Relaxed structures from a DFT study of an adlayer of dmap on Si-terminated NiSi2(111)

They can include metastable forms and reference structures, such as a clean host or a free molecule. Learned potentials proposed many of the starting structures, and made any amorphous part.

A slab (C15H36N3Ni48O3Si96), relaxed in rev-vdW-DF2 with the first 72 atoms held:
201
Lattice="13.3188 0 0 -6.6594 11.5344 0 0 0 32.5" pbc="T T F"
Si 2.22 0 6
Si 8.879 0 6
Si -1.11 1.922 6
Si 5.549 1.922 6
Si 2.22 3.845 6
Si 8.879 3.845 6
Si -1.11 5.767 6
Si 5.55 5.767 6
Si -4.44 7.69 6
Si 2.22 7.69 6
Si -1.11 9.612 6
Si 5.55 9.612 6
Ni 4.44 0 6.785
Ni 11.099 0 6.785
Ni 1.11 1.922 6.785
Ni 7.769 1.922 6.785
Ni -2.22 3.845 6.785
Ni 4.44 3.845 6.785
Ni 1.11 5.767 6.785
Ni 7.769 5.767 6.785
Ni -2.22 7.69 6.785
Ni 4.44 7.69 6.785
Ni -5.549 9.612 6.785
Ni 1.11 9.612 6.785
Si 0 0 7.57
Si 6.659 0 7.57
Si 3.33 1.922 7.57
Si 9.989 1.922 7.57
Si 0 3.845 7.57
Si 6.659 3.845 7.57
Si -3.33 5.767 7.57
Si 3.33 5.767 7.57
Si 0 7.69 7.57
Si 6.659 7.69 7.57
Si -3.33 9.612 7.57
Si 3.33 9.612 7.57
Si 4.44 0 9.139
Si 11.099 0 9.139
Si 1.11 1.922 9.139
Si 7.769 1.922 9.139
Si -2.22 3.845 9.139
Si 4.44 3.845 9.139
Si 1.11 5.767 9.139
Si 7.769 5.767 9.139
Si -2.22 7.69 9.139
Si 4.44 7.69 9.139
Si -5.549 9.612 9.139
Si 1.11 9.612 9.139
Ni 0 0 9.924
Ni 6.659 0 9.924
Ni 3.33 1.922 9.924
Ni 9.989 1.922 9.924
Ni 0 3.845 9.924
Ni 6.659 3.845 9.924
Ni -3.33 5.767 9.924
Ni 3.33 5.767 9.924
Ni 0 7.69 9.924
Ni 6.659 7.69 9.924
Ni -3.33 9.612 9.924
Ni 3.33 9.612 9.924
Si 2.22 0 10.709
Si 8.879 0 10.709
Si -1.11 1.922 10.709
Si 5.549 1.922 10.709
Si 2.22 3.845 10.709
Si 8.879 3.845 10.709
Si -1.11 5.767 10.709
Si 5.55 5.767 10.709
Si -4.44 7.69 10.709
Si 2.22 7.69 10.709
Si -1.11 9.612 10.709
Si 5.55 9.612 10.709
Si 0.012 0.013 12.283
Si 6.667 0.018 12.28
Si 3.34 1.934 12.283
Si 9.992 1.933 12.28
Si 0.009 3.863 12.28
Si 6.672 3.858 12.283
Si -3.32 5.778 12.284
Si 3.334 5.777 12.28
Si 0.012 7.701 12.282
Si 6.668 7.706 12.28
Si -3.327 9.621 12.28
Si 3.338 9.623 12.282
Ni -1.107 1.94 13.048
Ni 5.553 5.782 13.049
Ni -1.106 9.627 13.046
Ni 2.234 0.009 13.07
Ni 8.885 0.008 13.058
Ni 5.558 1.939 13.056
Ni 2.229 3.852 13.059
Ni 8.895 3.855 13.075
Ni -1.102 5.782 13.059
Ni -4.434 7.696 13.06
Ni 2.233 7.699 13.071
Ni 5.556 9.627 13.053
Si 11.104 0.012 13.835
Si 1.114 1.931 13.844
Si 4.446 3.855 13.847
Si 7.771 5.775 13.849
Si -2.215 7.701 13.84
Si 1.113 9.621 13.845
Si 4.455 0.016 13.871
Si 7.775 1.928 13.86
Si -2.205 3.861 13.883
Si 1.116 5.772 13.856
Si 4.453 7.704 13.873
Si -5.545 9.617 13.855
Si -1.109 1.932 15.429
Si 5.55 5.772 15.432
Si -1.107 9.623 15.426
Si 2.23 0.004 15.467
Si 8.891 0.007 15.462
Si 5.569 1.949 15.462
Si 2.236 3.85 15.464
Si 8.89 3.847 15.472
Si -1.093 5.794 15.464
Si -4.429 7.693 15.464
Si 2.229 7.688 15.467
Si 5.562 9.634 15.453
Ni 11.1 0.017 16.127
Ni 1.105 1.93 16.129
Ni 4.447 3.856 16.147
Ni 7.766 5.774 16.136
Ni -2.216 7.707 16.134
Ni 1.112 9.621 16.132
Ni 4.475 0.028 16.171
Ni 7.78 1.92 16.173
Ni -2.185 3.871 16.194
Ni 1.119 5.76 16.168
Ni 4.467 7.708 16.177
Ni 7.771 9.604 16.166
Si -0.003 0.01 16.892
Si 10.013 1.952 16.894
Si 6.664 3.862 16.911
Si 3.342 5.787 16.897
Si 0.004 7.717 16.895
Si -3.313 9.643 16.879
Si 3.326 1.938 16.969
Si 0.034 3.839 16.966
Si -3.324 5.763 16.962
Si 6.68 7.678 16.967
Si 3.346 9.606 16.954
Si 0.031 11.526 16.963
H 9.27 0.141 18.546
H -4.083 7.837 18.539
O 3.271 2.006 18.669
O -3.381 5.881 18.659
O 3.314 9.718 18.651
H 1.272 1.519 18.82
H 2.258 4.189 19.012
N 0.19 3.838 19.121
H -0.67 1.893 19.218
H -1.143 5.483 19.203
H 7.608 5.639 19.171
H 0.6 5.911 19.214
H 5.306 6.027 19.189
N 6.771 7.553 19.201
H 0.983 9.472 19.159
H -1.312 9.855 19.157
N 0.143 11.385 19.201
C 9.272 7 19.267
H 4.661 7.692 19.325
C 2.647 10.832 19.268
H -1.963 11.514 19.305
H 7.91 1.65 19.407
H 6.141 1.836 19.435
C 2.041 2.061 19.4
H -1.812 3.248 19.382
H 7.89 9.348 19.388
H 6.122 9.544 19.412
C 1.583 3.525 19.577
C -0.152 5.203 19.587
C 7.833 6.606 19.644
C 5.465 7.016 19.643
C 1.206 10.436 19.64
C -1.162 10.837 19.627
C -0.811 2.89 19.659
C 6.975 1.202 19.769
C 6.952 8.91 19.754
H 11.148 0.028 20.114
H -2.205 7.737 20.115
C -3.21 7.446 20.456
C 3.486 11.269 20.458
H 2.538 0.299 20.551
H 1.646 3.818 20.644
C 2.252 1.346 20.727
H -0.169 5.218 20.692
H 7.737 6.484 20.742
H 5.46 6.92 20.745
H 1.108 10.307 20.737
H -1.18 10.728 20.728
H -0.724 2.835 20.758
H 6.977 1.15 20.874
H 6.953 8.871 20.86
H 9.684 0.592 20.974
H -3.672 8.308 20.963
H -3.112 6.623 21.182
H 3.587 10.44 21.176
H 1.328 1.358 21.327
H 3.051 1.835 21.308

A slab (C15H36N3Ni48O3Si96), relaxed in rev-vdW-DF2 with the first 72 atoms held:
201
Lattice="13.3188 0 0 -6.6594 11.5344 0 0 0 32.5" pbc="T T F"
Si 2.22 0 6
Si 8.879 0 6
Si -1.11 1.922 6
Si 5.549 1.922 6
Si 2.22 3.845 6
Si 8.879 3.845 6
Si -1.11 5.767 6
Si 5.55 5.767 6
Si -4.44 7.69 6
Si 2.22 7.69 6
Si -1.11 9.612 6
Si 5.55 9.612 6
Ni 4.44 0 6.785
Ni 11.099 0 6.785
Ni 1.11 1.922 6.785
Ni 7.769 1.922 6.785
Ni -2.22 3.845 6.785
Ni 4.44 3.845 6.785
Ni 1.11 5.767 6.785
Ni 7.769 5.767 6.785
Ni -2.22 7.69 6.785
Ni 4.44 7.69 6.785
Ni -5.549 9.612 6.785
Ni 1.11 9.612 6.785
Si 0 0 7.57
Si 6.659 0 7.57
Si 3.33 1.922 7.57
Si 9.989 1.922 7.57
Si 0 3.845 7.57
Si 6.659 3.845 7.57
Si -3.33 5.767 7.57
Si 3.33 5.767 7.57
Si 0 7.69 7.57
Si 6.659 7.69 7.57
Si -3.33 9.612 7.57
Si 3.33 9.612 7.57
Si 4.44 0 9.139
Si 11.099 0 9.139
Si 1.11 1.922 9.139
Si 7.769 1.922 9.139
Si -2.22 3.845 9.139
Si 4.44 3.845 9.139
Si 1.11 5.767 9.139
Si 7.769 5.767 9.139
Si -2.22 7.69 9.139
Si 4.44 7.69 9.139
Si -5.549 9.612 9.139
Si 1.11 9.612 9.139
Ni 0 0 9.924
Ni 6.659 0 9.924
Ni 3.33 1.922 9.924
Ni 9.989 1.922 9.924
Ni 0 3.845 9.924
Ni 6.659 3.845 9.924
Ni -3.33 5.767 9.924
Ni 3.33 5.767 9.924
Ni 0 7.69 9.924
Ni 6.659 7.69 9.924
Ni -3.33 9.612 9.924
Ni 3.33 9.612 9.924
Si 2.22 0 10.709
Si 8.879 0 10.709
Si -1.11 1.922 10.709
Si 5.549 1.922 10.709
Si 2.22 3.845 10.709
Si 8.879 3.845 10.709
Si -1.11 5.767 10.709
Si 5.55 5.767 10.709
Si -4.44 7.69 10.709
Si 2.22 7.69 10.709
Si -1.11 9.612 10.709
Si 5.55 9.612 10.709
Si 0.001 0.011 12.28
Si 6.669 0.012 12.284
Si 3.336 1.939 12.281
Si 10 1.935 12.284
Si 0.008 3.856 12.283
Si 6.661 3.855 12.279
Si -3.324 5.785 12.28
Si 3.339 5.779 12.283
Si 0 7.7 12.279
Si 6.667 7.702 12.282
Si -3.32 9.627 12.284
Si 3.336 9.63 12.281
Ni 8.88 3.861 13.047
Ni 2.22 7.706 13.045
Ni 2.218 0.017 13.051
Ni 8.887 0.016 13.06
Ni -1.096 1.933 13.075
Ni 5.555 1.93 13.059
Ni 2.225 3.859 13.057
Ni -1.107 5.775 13.058
Ni 5.561 5.777 13.07
Ni -4.434 7.706 13.054
Ni -1.097 9.622 13.072
Ni 5.555 9.621 13.058
Si 4.439 0.009 13.844
Si 7.773 1.935 13.842
Si -2.221 3.855 13.846
Si 1.112 5.779 13.836
Si 4.44 7.7 13.842
Si -5.547 9.623 13.845
Si 11.105 0.006 13.859
Si 1.121 1.938 13.885
Si 4.443 3.851 13.854
Si 7.78 5.784 13.872
Si -2.217 7.696 13.858
Si 1.122 9.629 13.877
Si 2.211 0.006 15.434
Si 8.873 3.856 15.428
Si 2.212 7.701 15.425
Si 8.895 0.027 15.468
Si -1.101 1.924 15.472
Si 5.559 1.93 15.461
Si 2.228 3.867 15.461
Si -1.104 5.775 15.462
Si 5.556 5.773 15.467
Si -4.43 7.713 15.458
Si -1.103 9.617 15.469
Si 5.56 9.621 15.463
Ni 4.426 0.008 16.128
Ni 7.771 1.937 16.141
Ni -2.227 3.856 16.132
Ni 1.104 5.784 16.13
Ni 4.428 7.702 16.126
Ni -5.551 9.623 16.145
Ni 1.136 1.944 16.198
Ni 4.441 3.838 16.165
Ni 7.792 5.794 16.174
Ni -2.217 7.686 16.169
Ni 1.14 9.643 16.184
Ni 4.449 11.531 16.172
Si 0.014 0.022 16.912
Si 9.989 1.951 16.896
Si 6.666 3.868 16.895
Si 3.322 5.787 16.879
Si 0.018 7.725 16.892
Si -3.336 9.622 16.896
Si 6.64 0.022 16.961
Si 3.355 1.916 16.967
Si 0 3.843 16.963
Si -3.313 5.759 16.963
Si 6.646 7.708 16.972
Si 3.356 9.612 16.963
H -0.77 5.918 18.531
O 6.583 0.119 18.658
O -0.056 3.966 18.66
O 6.583 7.784 18.672
H 4.584 7.298 18.814
H -2.065 11.136 18.836
H 5.57 2.285 19.046
H 5.569 9.966 19.022
N 3.503 1.921 19.127
N 3.501 9.613 19.125
H 10.564 0.152 19.217
H 2.167 3.563 19.201
H 10.939 3.715 19.178
H 3.908 3.994 19.208
H 8.648 4.079 19.182
N -3.226 5.624 19.204
H 2.652 7.662 19.226
H 2.163 11.257 19.218
H -4.017 11.507 19.234
C -0.724 5.085 19.264
H 7.985 5.737 19.293
C 5.364 0.152 19.406
H 1.5 1.329 19.383
H -2.129 7.43 19.397
H -3.899 7.607 19.424
C 5.352 7.836 19.4
H 1.501 9.01 19.36
C 4.892 1.611 19.595
C 3.158 3.287 19.586
C -2.159 4.685 19.648
C 8.789 5.073 19.632
C 4.893 9.299 19.583
C 3.157 10.976 19.594
C 2.5 0.973 19.665
C 2.499 8.662 19.656
C -3.061 6.98 19.762
H 1.114 5.847 20.094
C 0.116 5.546 20.445
H 5.839 6.068 20.546
H -0.732 9.936 20.539
H 4.939 1.891 20.666
H 3.142 3.308 20.692
H -2.252 4.565 20.747
H 8.767 4.986 20.734
C 5.556 7.115 20.725
H 4.954 9.588 20.651
C -1.05 10.972 20.727
H 3.148 10.99 20.699
H 2.584 0.927 20.766
H 2.57 8.615 20.758
H -3.059 6.936 20.868
H -0.353 6.405 20.951
H 0.229 4.728 21.175
H 4.631 7.129 21.322
H 6.355 7.599 21.31
H -1.967 10.951 21.336
H -0.26 11.482 21.303

A slab (C15H36N3Ni48O3Si96), relaxed in rev-vdW-DF2 with the first 72 atoms held:
201
Lattice="13.3188 0 0 -6.6594 11.5344 0 0 0 32.5" pbc="T T F"
Si 2.22 0 6
Si 8.879 0 6
Si -1.11 1.922 6
Si 5.549 1.922 6
Si 2.22 3.845 6
Si 8.879 3.845 6
Si -1.11 5.767 6
Si 5.55 5.767 6
Si -4.44 7.69 6
Si 2.22 7.69 6
Si -1.11 9.612 6
Si 5.55 9.612 6
Ni 4.44 0 6.785
Ni 11.099 0 6.785
Ni 1.11 1.922 6.785
Ni 7.769 1.922 6.785
Ni -2.22 3.845 6.785
Ni 4.44 3.845 6.785
Ni 1.11 5.767 6.785
Ni 7.769 5.767 6.785
Ni -2.22 7.69 6.785
Ni 4.44 7.69 6.785
Ni -5.549 9.612 6.785
Ni 1.11 9.612 6.785
Si 0 0 7.57
Si 6.659 0 7.57
Si 3.33 1.922 7.57
Si 9.989 1.922 7.57
Si 0 3.845 7.57
Si 6.659 3.845 7.57
Si -3.33 5.767 7.57
Si 3.33 5.767 7.57
Si 0 7.69 7.57
Si 6.659 7.69 7.57
Si -3.33 9.612 7.57
Si 3.33 9.612 7.57
Si 4.44 0 9.139
Si 11.099 0 9.139
Si 1.11 1.922 9.139
Si 7.769 1.922 9.139
Si -2.22 3.845 9.139
Si 4.44 3.845 9.139
Si 1.11 5.767 9.139
Si 7.769 5.767 9.139
Si -2.22 7.69 9.139
Si 4.44 7.69 9.139
Si -5.549 9.612 9.139
Si 1.11 9.612 9.139
Ni 0 0 9.924
Ni 6.659 0 9.924
Ni 3.33 1.922 9.924
Ni 9.989 1.922 9.924
Ni 0 3.845 9.924
Ni 6.659 3.845 9.924
Ni -3.33 5.767 9.924
Ni 3.33 5.767 9.924
Ni 0 7.69 9.924
Ni 6.659 7.69 9.924
Ni -3.33 9.612 9.924
Ni 3.33 9.612 9.924
Si 2.22 0 10.709
Si 8.879 0 10.709
Si -1.11 1.922 10.709
Si 5.549 1.922 10.709
Si 2.22 3.845 10.709
Si 8.879 3.845 10.709
Si -1.11 5.767 10.709
Si 5.55 5.767 10.709
Si -4.44 7.69 10.709
Si 2.22 7.69 10.709
Si -1.11 9.612 10.709
Si 5.55 9.612 10.709
Si 0.005 0.008 12.28
Si 6.667 0.011 12.285
Si 3.338 1.933 12.286
Si 9.992 1.938 12.279
Si 0.01 3.857 12.283
Si 6.666 3.853 12.281
Si -3.321 5.776 12.28
Si 3.334 5.782 12.284
Si 0.005 7.697 12.292
Si 6.668 7.702 12.276
Si -3.327 9.626 12.28
Si 3.339 9.621 12.286
Ni -1.105 1.934 13.049
Ni 2.226 7.701 13.049
Ni 2.221 0.011 13.051
Ni 8.89 0.012 13.051
Ni 5.557 1.929 13.069
Ni 2.228 3.856 13.063
Ni 8.883 3.857 13.065
Ni -1.107 5.768 13.074
Ni 5.558 5.782 13.05
Ni -4.433 7.697 13.055
Ni -1.111 9.626 13.052
Ni 5.56 9.616 13.069
Si 11.104 0.007 13.841
Si 1.113 1.93 13.84
Si 4.446 3.853 13.84
Si -2.214 7.697 13.844
Si 1.111 9.617 13.836
Si 4.433 0.003 13.875
Si 7.777 1.924 13.86
Si -2.219 3.843 13.871
Si 1.119 5.781 13.88
Si 7.77 5.776 13.852
Si 4.435 7.696 13.872
Si -5.54 9.618 13.861
Si -1.09 1.921 15.433
Si 5.558 5.777 15.43
Si -4.431 7.684 15.44
Si 2.216 0.014 15.454
Si 5.569 1.915 15.465
Si 2.228 3.856 15.471
Si 8.877 3.866 15.453
Si -1.111 5.753 15.476
Si 2.216 7.704 15.488
Si -1.107 9.617 15.46
Si 5.566 9.618 15.467
Si 2.222 11.531 15.454
Ni 11.115 0.004 16.124
Ni 1.115 1.942 16.134
Ni 4.454 3.858 16.122
Ni -2.22 7.688 16.126
Ni 1.103 9.628 16.113
Ni 7.797 1.928 16.171
Ni 11.087 3.817 16.187
Ni 1.127 5.781 16.189
Ni 7.77 5.78 16.169
Ni 4.427 7.687 16.177
Ni -5.513 9.614 16.174
Ni -2.232 11.532 16.179
Si 0.022 0.012 16.915
Si 6.661 -0.001 16.917
Si 10.004 1.885 16.94
Si 6.648 3.847 16.884
Si 0.003 3.859 16.902
Si -3.315 5.776 16.925
Si 6.648 7.706 16.857
Si 3.35 1.923 16.956
Si 3.351 5.753 16.986
Si 0.005 7.688 16.97
Si -3.3 9.591 16.974
Si 3.32 9.639 16.979
H 1.979 3.667 18.546
O 3.278 2.041 18.646
H -0.816 9.726 18.579
O -0.079 7.78 18.66
O 3.271 9.728 18.681
H 4.727 11.18 18.834
H 8.588 0.208 18.994
N 9.969 1.787 19.088
H 9.255 3.78 19.116
H 5.604 6.008 19.127
H 8.633 7.771 19.126
H 12.076 1.491 19.175
H 7.988 2.52 19.208
H 4.711 3.871 19.168
N 3.531 5.596 19.202
H -2.388 7.46 19.164
N -3.282 9.351 19.195
H -1.787 3.177 19.322
C 2.676 3.187 19.265
H 4.547 7.446 19.277
C -0.767 8.872 19.287
H -5.393 9.406 19.259
H 1.421 5.627 19.448
C 3.857 10.815 19.408
H -2.225 11.175 19.45
H -3.986 11.322 19.442
C 8.993 2.802 19.549
H 2.208 7.214 19.472
C 9.505 0.441 19.562
C 11.307 2.142 19.613
C 3.773 4.195 19.643
C 4.698 6.409 19.604
C -2.198 8.432 19.644
C -4.574 8.759 19.597
C 2.308 6.171 19.796
C -3.153 10.697 19.786
H 1.093 1.992 20.108
H 1.066 9.581 20.16
C 1.861 2.7 20.453
C 0.055 9.305 20.491
H 9.216 0.556 20.625
H 5.084 9.488 20.594
H 11.314 2.051 20.714
H 9.018 2.863 20.651
H 3.93 4.213 20.741
H 4.812 6.374 20.703
H -2.304 8.303 20.74
H -4.607 8.649 20.697
C 4.338 10.28 20.75
H 2.372 6.132 20.9
H -3.17 10.628 20.89
H 1.365 3.541 20.962
H -0.409 10.168 20.994
H 2.514 2.187 21.178
H 0.132 8.478 21.216
H 3.497 9.861 21.326
H 4.802 11.083 21.344

A slab (C20H48N4Ni48O4Si96), relaxed in rev-vdW-DF2 with the first 72 atoms held:
220
Lattice="13.3188 0 0 -6.6594 11.5344 0 0 0 32.5" pbc="T T F"
Si 2.22 0 6
Si 8.879 0 6
Si -1.11 1.922 6
Si 5.549 1.922 6
Si 2.22 3.845 6
Si 8.879 3.845 6
Si -1.11 5.767 6
Si 5.55 5.767 6
Si -4.44 7.69 6
Si 2.22 7.69 6
Si -1.11 9.612 6
Si 5.55 9.612 6
Ni 4.44 0 6.785
Ni 11.099 0 6.785
Ni 1.11 1.922 6.785
Ni 7.769 1.922 6.785
Ni -2.22 3.845 6.785
Ni 4.44 3.845 6.785
Ni 1.11 5.767 6.785
Ni 7.769 5.767 6.785
Ni -2.22 7.69 6.785
Ni 4.44 7.69 6.785
Ni -5.549 9.612 6.785
Ni 1.11 9.612 6.785
Si 0 0 7.57
Si 6.659 0 7.57
Si 3.33 1.922 7.57
Si 9.989 1.922 7.57
Si 0 3.845 7.57
Si 6.659 3.845 7.57
Si -3.33 5.767 7.57
Si 3.33 5.767 7.57
Si 0 7.69 7.57
Si 6.659 7.69 7.57
Si -3.33 9.612 7.57
Si 3.33 9.612 7.57
Si 4.44 0 9.139
Si 11.099 0 9.139
Si 1.11 1.922 9.139
Si 7.769 1.922 9.139
Si -2.22 3.845 9.139
Si 4.44 3.845 9.139
Si 1.11 5.767 9.139
Si 7.769 5.767 9.139
Si -2.22 7.69 9.139
Si 4.44 7.69 9.139
Si -5.549 9.612 9.139
Si 1.11 9.612 9.139
Ni 0 0 9.924
Ni 6.659 0 9.924
Ni 3.33 1.922 9.924
Ni 9.989 1.922 9.924
Ni 0 3.845 9.924
Ni 6.659 3.845 9.924
Ni -3.33 5.767 9.924
Ni 3.33 5.767 9.924
Ni 0 7.69 9.924
Ni 6.659 7.69 9.924
Ni -3.33 9.612 9.924
Ni 3.33 9.612 9.924
Si 2.22 0 10.709
Si 8.879 0 10.709
Si -1.11 1.922 10.709
Si 5.549 1.922 10.709
Si 2.22 3.845 10.709
Si 8.879 3.845 10.709
Si -1.11 5.767 10.709
Si 5.55 5.767 10.709
Si -4.44 7.69 10.709
Si 2.22 7.69 10.709
Si -1.11 9.612 10.709
Si 5.55 9.612 10.709
Si 0.007 0.018 12.286
Si 6.672 0.012 12.283
Si 3.338 1.931 12.284
Si 9.994 1.935 12.292
Si -0.001 3.856 12.29
Si 6.668 3.862 12.282
Si -3.324 5.778 12.288
Si 3.336 5.78 12.279
Si 0.004 7.709 12.282
Si 6.674 7.702 12.28
Si -3.318 9.627 12.288
Si 3.338 9.627 12.277
Ni 2.225 3.853 13.047
Ni 2.227 7.705 13.046
Ni 5.557 9.624 13.043
Ni 2.224 0.013 13.062
Ni 8.888 0.005 13.069
Ni -1.108 1.933 13.052
Ni 5.565 1.934 13.05
Ni 8.879 3.855 13.051
Ni -1.106 5.787 13.055
Ni 5.555 5.784 13.052
Ni -4.426 7.703 13.064
Ni -1.101 9.626 13.058
Si 4.445 0.01 13.847
Si -2.22 3.853 13.85
Si 4.445 3.851 13.83
Si 1.113 5.776 13.828
Si 4.443 7.702 13.842
Si -5.544 9.62 13.847
Si 11.11 0.011 13.869
Si 1.103 1.932 13.876
Si 7.78 1.934 13.862
Si 7.776 5.772 13.854
Si -2.208 7.706 13.888
Si 1.111 9.618 13.872
Si 5.566 1.931 15.449
Si 2.214 3.847 15.443
Si 5.558 5.786 15.449
Si 2.237 7.702 15.429
Si 5.557 9.617 15.429
Si 2.229 0.013 15.475
Si 8.885 0.002 15.475
Si -1.116 1.94 15.507
Si 8.885 3.857 15.488
Si -1.119 5.778 15.467
Si -4.424 7.69 15.469
Si -1.099 9.636 15.472
Ni 4.447 0.019 16.136
Ni 7.789 1.927 16.146
Ni -2.222 3.865 16.127
Ni 4.445 3.858 16.107
Ni 1.122 5.789 16.1
Ni 7.768 5.776 16.143
Ni -5.556 9.623 16.126
Ni 11.124 0.003 16.164
Ni 1.099 1.927 16.176
Ni -2.198 7.707 16.194
Ni 4.445 7.709 16.151
Ni 1.107 9.599 16.186
Si 6.668 0.032 16.934
Si 3.335 1.951 16.891
Si 3.334 5.765 16.86
Si 6.676 7.701 16.899
Si 3.34 9.633 16.865
Si 10.017 1.918 17.015
Si 6.655 3.829 16.964
Si 0.003 3.897 16.964
Si -3.325 5.768 16.954
Si 0.02 7.664 16.968
Si -3.33 9.611 16.952
Si -6.641 11.524 16.998
H 2.522 0.143 18.531
O 6.6 3.76 18.637
O -0.036 4.026 18.646
O -3.43 9.725 18.634
O 10.154 1.827 18.685
H 5.155 5.239 18.849
H 1.494 5.386 18.863
H 8.95 3.499 19.045
H -1.316 6.043 19.085
H 2.227 7.185 19.058
N 0.13 7.566 19.073
H -0.533 9.579 19.11
H 5.237 9.854 19.111
H 1.753 8.889 19.223
H 7.586 9.444 19.162
N 6.727 11.355 19.162
H -1.817 8.36 19.338
C -4.094 10.836 19.253
H 4.63 11.531 19.338
H 1.175 1.619 19.368
H -0.59 1.806 19.419
C 0.597 5.052 19.413
C 5.783 4.584 19.486
C 1.505 7.866 19.529
C 9.492 2.722 19.612
H 7.358 6.047 19.621
C -0.361 6.249 19.595
C -0.783 8.618 19.584
C -5.526 10.421 19.623
C 5.419 10.819 19.603
H 2.391 11.046 19.601
C 0.244 1.171 19.736
H 7.702 1.522 19.715
H 4.207 3.122 19.652
H -2.018 3.859 19.881
H 5.65 7.837 19.869
H 4.401 0.063 20.096
H 4.311 6.705 20.178
C 4.878 3.689 20.316
C 6.732 5.444 20.323
C 8.461 1.923 20.412
C -3.255 11.281 20.441
C 10.535 3.376 20.5
H 1.727 3.628 20.589
H 1.561 7.778 20.629
C 1.028 4.46 20.749
H -0.582 6.399 20.669
C 5.146 7.235 20.659
H -0.664 8.704 20.678
H -5.635 10.315 20.72
H 5.435 10.679 20.699
C 2.125 11.073 20.669
H 0.258 1.106 20.839
H 1.046 10.8 20.76
H 5.481 2.974 20.898
H 7.412 4.773 20.874
H 2.932 0.595 20.961
H 4.281 4.29 21.017
H 7.933 2.628 21.076
H 11.014 2.62 21.142
H 10.061 4.137 21.144
N 9.067 0.852 21.214
H 2.716 10.307 21.198
H -3.14 10.453 21.158
H 0.156 4.091 21.311
N 6.055 6.295 21.3
H 1.538 5.223 21.358
H 4.731 7.921 21.414
H 7.697 7.663 21.502
C 7.039 6.997 22.11
C 8.713 0.924 22.621
H 7.681 6.27 22.628
H 7.621 0.773 22.801
H 6.53 7.613 22.866
H 8.995 1.903 23.033
H 9.256 0.148 23.182
